Relaxed crystal structures

Ca3LaHf4O12 (Pm), relaxed in r2SCAN:
{"group": "Pm", "cell": {"a": 5.735, "b": 8.06, "c": 5.621, "beta": 90.52}, "sites": [["La", "1a", 0.0483, 0, 0.9996], ["Ca", "1a", 0.5492, 0, 0.5125], ["Ca", "1b", 0.9482, 0.5, 0.0003], ["Ca", "1b", 0.4537, 0.5, 0.4918], ["Hf", "2c", 0, 0.2548, 0.4984], ["Hf", "2c", 0.5, 0.2535, 0.0008], ["O", "1a", 0.4851, 0, 0.0973], ["O", "1a", 0.9595, 0, 0.4258], ["O", "1b", 0.5315, 0.5, 0.9005], ["O", "1b", 0.0473, 0.5, 0.598], ["O", "2c", 0.3021, 0.1957, 0.6952], ["O", "2c", 0.8033, 0.2096, 0.8061], ["O", "2c", 0.6973, 0.3034, 0.3064], ["O", "2c", 0.1953, 0.297, 0.1926]]}

Ca3YSc8O16 (Pm), relaxed in r2SCAN:
{"group": "Pm", "cell": {"a": 9.435, "b": 3.129, "c": 11.106, "beta": 89.87}, "sites": [["Y", "1a", 0.7537, 0, 0.6572], ["Ca", "1a", 0.2534, 0, 0.8484], ["Ca", "1b", 0.2445, 0.5, 0.346], ["Ca", "1b", 0.7457, 0.5, 0.1536], ["Sc", "1a", 0.4202, 0, 0.1068], ["Sc", "1a", 0.919, 0, 0.3925], ["Sc", "1b", 0.5798, 0.5, 0.8941], ["Sc", "1b", 0.0809, 0.5, 0.6067], ["Sc", "1a", 0.426, 0, 0.6111], ["Sc", "1a", 0.9286, 0, 0.8898], ["Sc", "1b", 0.5708, 0.5, 0.387], ["Sc", "1b", 0.0709, 0.5, 0.1121], ["O", "1a", 0.2097, 0, 0.1713], ["O", "1a", 0.7091, 0, 0.3267], ["O", "1b", 0.7899, 0.5, 0.8204], ["O", "1b", 0.2894, 0.5, 0.6759], ["O", "1a", 0.1225, 0, 0.4774], ["O", "1a", 0.6253, 0, 0.0216], ["O", "1b", 0.8723, 0.5, 0.5259], ["O", "1b", 0.3782, 0.5, 0.9743], ["O", "1a", 0.5318, 0, 0.7786], ["O", "1a", 0.0107, 0, 0.7129], ["O", "1b", 0.4793, 0.5, 0.2157], ["O", "1b", 0.98, 0.5, 0.2842], ["O", "1a", 0.4191, 0, 0.4251], ["O", "1a", 0.9188, 0, 0.0764], ["O", "1b", 0.5852, 0.5, 0.5763], ["O", "1b", 0.0811, 0.5, 0.9232]]}

Ca3Sc8ThO16 (Pm), relaxed in r2SCAN:
{"group": "Pm", "cell": {"a": 9.495, "b": 3.151, "c": 11.198, "beta": 89.99}, "sites": [["Th", "1a", 0.7531, 0, 0.6583], ["Ca", "1a", 0.2535, 0, 0.848], ["Ca", "1b", 0.2428, 0.5, 0.345], ["Ca", "1b", 0.7459, 0.5, 0.1534], ["Sc", "1a", 0.4186, 0, 0.1071], ["Sc", "1a", 0.9212, 0, 0.3896], ["Sc", "1b", 0.5778, 0.5, 0.8989], ["Sc", "1b", 0.0841, 0.5, 0.6049], ["Sc", "1a", 0.4207, 0, 0.6076], ["Sc", "1a", 0.9309, 0, 0.8949], ["Sc", "1b", 0.5665, 0.5, 0.3832], ["Sc", "1b", 0.0716, 0.5, 0.1127], ["O", "1a", 0.2097, 0, 0.1701], ["O", "1a", 0.7085, 0, 0.3275], ["O", "1b", 0.7908, 0.5, 0.8335], ["O", "1b", 0.2859, 0.5, 0.6785], ["O", "1a", 0.1244, 0, 0.4775], ["O", "1a", 0.6224, 0, 0.0244], ["O", "1b", 0.8779, 0.5, 0.5195], ["O", "1b", 0.3778, 0.5, 0.9744], ["O", "1a", 0.5333, 0, 0.7786], ["O", "1a", 0.0078, 0, 0.7123], ["O", "1b", 0.4779, 0.5, 0.2141], ["O", "1b", 0.9836, 0.5, 0.2825], ["O", "1a", 0.4164, 0, 0.4218], ["O", "1a", 0.9191, 0, 0.0784], ["O", "1b", 0.5794, 0.5, 0.5716], ["O", "1b", 0.0823, 0.5, 0.9246]]}

Ca3Sc8ThO16 (Pmn21), relaxed in r2SCAN:
{"group": "Pmn2_1", "cell": {"a": 6.296, "b": 11.185, "c": 9.499}, "sites": [["Th", "2a", 0, 0.4056, 0.7517], ["Ca", "2a", 0, 0.5969, 0.2536], ["Ca", "4b", 0.2501, 0.0954, 0.2445], ["Sc", "2a", 0, 0.8571, 0.4188], ["Sc", "2a", 0, 0.1392, 0.9213], ["Sc", "2a", 0, 0.3584, 0.4199], ["Sc", "2a", 0, 0.6427, 0.9291], ["Sc", "4b", 0.2506, 0.647, 0.5809], ["Sc", "4b", 0.2507, 0.1358, 0.5688], ["O", "2a", 0, 0.9217, 0.2092], ["O", "2a", 0, 0.0797, 0.7098], ["O", "2a", 0, 0.2263, 0.1244], ["O", "2a", 0, 0.7733, 0.6228], ["O", "2a", 0, 0.5291, 0.5307], ["O", "2a", 0, 0.4624, 0.0081], ["O", "2a", 0, 0.1737, 0.4182], ["O", "2a", 0, 0.8284, 0.9174], ["O", "4b", 0.2523, 0.5725, 0.7863], ["O", "4b", 0.2486, 0.2744, 0.8769], ["O", "4b", 0.2482, 0.9662, 0.4806], ["O", "4b", 0.2501, 0.3249, 0.5832]]}

Ca2Sc3HfO8 (Pmn21), relaxed in r2SCAN:
{"group": "Pmn2_1", "cell": {"a": 6.265, "b": 11.162, "c": 9.506}, "sites": [["Ca", "2a", 0, 0.4041, 0.754], ["Ca", "2a", 0, 0.5969, 0.2418], ["Ca", "4b", 0.2514, 0.097, 0.2408], ["Hf", "2a", 0, 0.8556, 0.4131], ["Sc", "2a", 0, 0.1433, 0.9126], ["Hf", "2a", 0, 0.363, 0.4238], ["Sc", "2a", 0, 0.6401, 0.9224], ["Sc", "4b", 0.2533, 0.6431, 0.5746], ["Sc", "4b", 0.2504, 0.139, 0.5666], ["O", "2a", 0, 0.9245, 0.2085], ["O", "2a", 0, 0.0761, 0.7056], ["O", "2a", 0, 0.2262, 0.1156], ["O", "2a", 0, 0.7753, 0.6141], ["O", "2a", 0, 0.5323, 0.5139], ["O", "2a", 0, 0.4671, 0.0117], ["O", "2a", 0, 0.1776, 0.4101], ["O", "2a", 0, 0.8262, 0.9118], ["O", "4b", 0.2558, 0.577, 0.7826], ["O", "4b", 0.255, 0.2727, 0.8703], ["O", "4b", 0.2454, 0.9676, 0.474], ["O", "4b", 0.2428, 0.3264, 0.5779]]}

Ca3Sc8ThO16 (P21), no spin, relaxed in r2SCAN:
{"group": "P2_1", "cell": {"a": 6.294, "b": 11.177, "c": 9.507, "beta": 89.95}, "sites": [["Th", "2a", 0.1253, 0.6557, 0.5028], ["Ca", "2a", 0.6249, 0.6562, 0.503], ["Ca", "2a", 0.1256, 0.8476, 0.0053], ["Ca", "2a", 0.6246, 0.8448, 0.0046], ["Sc", "2a", 0.127, 0.1058, 0.1672], ["Sc", "2a", 0.6229, 0.1057, 0.1663], ["Sc", "2a", 0.1281, 0.3916, 0.674], ["Sc", "2a", 0.6225, 0.3956, 0.6703], ["Sc", "2a", 0.1249, 0.6079, 0.1704], ["Sc", "2a", 0.6243, 0.6116, 0.1789], ["Sc", "2a", 0.1263, 0.89, 0.6824], ["Sc", "2a", 0.6243, 0.885, 0.6816], ["O", "2a", 0.1243, 0.1741, 0.9615], ["O", "2a", 0.6262, 0.1741, 0.9616], ["O", "2a", 0.1259, 0.325, 0.4614], ["O", "2a", 0.6243, 0.3259, 0.4605], ["O", "2a", 0.1241, 0.4752, 0.8732], ["O", "2a", 0.626, 0.4753, 0.8715], ["O", "2a", 0.1221, 0.0235, 0.374], ["O", "2a", 0.6272, 0.0235, 0.3737], ["O", "2a", 0.1266, 0.7777, 0.2812], ["O", "2a", 0.6224, 0.782, 0.2703], ["O", "2a", 0.1254, 0.7109, 0.7596], ["O", "2a", 0.6247, 0.7149, 0.7712], ["O", "2a", 0.123, 0.4228, 0.1662], ["O", "2a", 0.6263, 0.4241, 0.1666], ["O", "2a", 0.1237, 0.0767, 0.6673], ["O", "2a", 0.6274, 0.0735, 0.6681]]}

Ca3Sc8ThO16 (P21), relaxed in r2SCAN:
{"group": "P2_1", "cell": {"a": 6.295, "b": 11.179, "c": 9.509, "beta": 89.95}, "sites": [["Th", "2a", 0.1252, 0.6556, 0.5027], ["Ca", "2a", 0.6248, 0.6562, 0.503], ["Ca", "2a", 0.1256, 0.8477, 0.0054], ["Ca", "2a", 0.6246, 0.8448, 0.0046], ["Sc", "2a", 0.127, 0.1058, 0.1672], ["Sc", "2a", 0.623, 0.1057, 0.1663], ["Sc", "2a", 0.1281, 0.3915, 0.674], ["Sc", "2a", 0.6225, 0.3955, 0.6703], ["Sc", "2a", 0.1249, 0.6079, 0.1704], ["Sc", "2a", 0.6243, 0.6115, 0.1789], ["Sc", "2a", 0.1263, 0.89, 0.6824], ["Sc", "2a", 0.6243, 0.8849, 0.6816], ["O", "2a", 0.1243, 0.1741, 0.9616], ["O", "2a", 0.6262, 0.1741, 0.9616], ["O", "2a", 0.1258, 0.3251, 0.4614], ["O", "2a", 0.6243, 0.3258, 0.4605], ["O", "2a", 0.1241, 0.4752, 0.8732], ["O", "2a", 0.6259, 0.4753, 0.8715], ["O", "2a", 0.1222, 0.0234, 0.374], ["O", "2a", 0.6272, 0.0235, 0.3737], ["O", "2a", 0.1266, 0.7777, 0.2811], ["O", "2a", 0.6225, 0.782, 0.2703], ["O", "2a", 0.1254, 0.7109, 0.7596], ["O", "2a", 0.6247, 0.7149, 0.7712], ["O", "2a", 0.123, 0.4228, 0.1662], ["O", "2a", 0.6262, 0.424, 0.1666], ["O", "2a", 0.1237, 0.0766, 0.6673], ["O", "2a", 0.6274, 0.0735, 0.6682]]}

Ca3ErSc7ThO16 (P21), relaxed in r2SCAN:
{"group": "P2_1", "cell": {"a": 6.342, "b": 11.234, "c": 9.572, "beta": 90.05}, "sites": [["Th", "2a", 0.1222, 0.6547, 0.5038], ["Ca", "2a", 0.6246, 0.6584, 0.5006], ["Ca", "2a", 0.125, 0.8474, 0.0028], ["Ca", "2a", 0.6264, 0.8445, 0.0037], ["Sc", "2a", 0.1266, 0.1074, 0.1633], ["Sc", "2a", 0.6247, 0.1083, 0.1626], ["Sc", "2a", 0.1263, 0.3922, 0.6757], ["Er", "2a", 0.6213, 0.3951, 0.669], ["Sc", "2a", 0.1238, 0.6074, 0.1722], ["Sc", "2a", 0.6255, 0.6095, 0.1781], ["Sc", "2a", 0.1261, 0.8882, 0.6844], ["Sc", "2a", 0.6251, 0.8843, 0.6844], ["O", "2a", 0.1232, 0.1734, 0.96], ["O", "2a", 0.6276, 0.1756, 0.9589], ["O", "2a", 0.1261, 0.3267, 0.461], ["O", "2a", 0.624, 0.3213, 0.4529], ["O", "2a", 0.1237, 0.4754, 0.8736], ["O", "2a", 0.6247, 0.4791, 0.8783], ["O", "2a", 0.1171, 0.0278, 0.3718], ["O", "2a", 0.6357, 0.0282, 0.3715], ["O", "2a", 0.1175, 0.7746, 0.2823], ["O", "2a", 0.6342, 0.7785, 0.2699], ["O", "2a", 0.1234, 0.7124, 0.766], ["O", "2a", 0.6251, 0.7156, 0.7763], ["O", "2a", 0.1232, 0.4231, 0.1655], ["O", "2a", 0.6253, 0.4236, 0.1668], ["O", "2a", 0.1243, 0.0735, 0.666], ["O", "2a", 0.6278, 0.0731, 0.6674]]}

Ca6Sc15Th2HfO32 (Pm), relaxed in r2SCAN:
{"group": "Pm", "cell": {"a": 9.504, "b": 6.299, "c": 11.212, "beta": 90.11}, "sites": [["Th", "1a", 0.7526, 0, 0.4064], ["Th", "1b", 0.2509, 0.5, 0.5936], ["Ca", "1a", 0.2553, 0, 0.595], ["Ca", "1b", 0.7559, 0.5, 0.402], ["Ca", "2c", 0.2438, 0.2516, 0.0976], ["Ca", "2c", 0.7459, 0.2509, 0.9064], ["Hf", "1a", 0.4183, 0, 0.8565], ["Sc", "1b", 0.9193, 0.5, 0.1433], ["Sc", "1a", 0.9206, 0, 0.14], ["Sc", "1b", 0.4176, 0.5, 0.858], ["Sc", "1a", 0.4205, 0, 0.3584], ["Sc", "1b", 0.9204, 0.5, 0.6416], ["Sc", "1a", 0.9313, 0, 0.6428], ["Sc", "1b", 0.4292, 0.5, 0.3572], ["Sc", "2c", 0.5823, 0.2531, 0.6458], ["Sc", "2c", 0.0809, 0.249, 0.353], ["Sc", "2c", 0.5703, 0.2507, 0.1382], ["Sc", "2c", 0.0673, 0.2515, 0.8642], ["O", "1a", 0.2127, 0, 0.9211], ["O", "1b", 0.7093, 0.5, 0.0779], ["O", "1a", 0.7097, 0, 0.0786], ["O", "1b", 0.2098, 0.5, 0.9231], ["O", "1a", 0.1242, 0, 0.2264], ["O", "1b", 0.6224, 0.5, 0.7745], ["O", "1a", 0.6198, 0, 0.7765], ["O", "1b", 0.123, 0.5, 0.2267], ["O", "1a", 0.5302, 0, 0.5301], ["O", "1b", 0.0299, 0.5, 0.4711], ["O", "1a", 0.0078, 0, 0.4622], ["O", "1b", 0.5061, 0.5, 0.5391], ["O", "1a", 0.4187, 0, 0.1741], ["O", "1b", 0.9173, 0.5, 0.8265], ["O", "1a", 0.9162, 0, 0.8284], ["O", "1b", 0.418, 0.5, 0.1714], ["O", "2c", 0.7861, 0.2513, 0.5737], ["O", "2c", 0.2862, 0.248, 0.4271], ["O", "2c", 0.8771, 0.2492, 0.274], ["O", "2c", 0.3769, 0.2445, 0.727], ["O", "2c", 0.4804, 0.2443, 0.9673], ["O", "2c", 0.9808, 0.2513, 0.0335], ["O", "2c", 0.5842, 0.2507, 0.3259], ["O", "2c", 0.084, 0.2502, 0.6759]]}
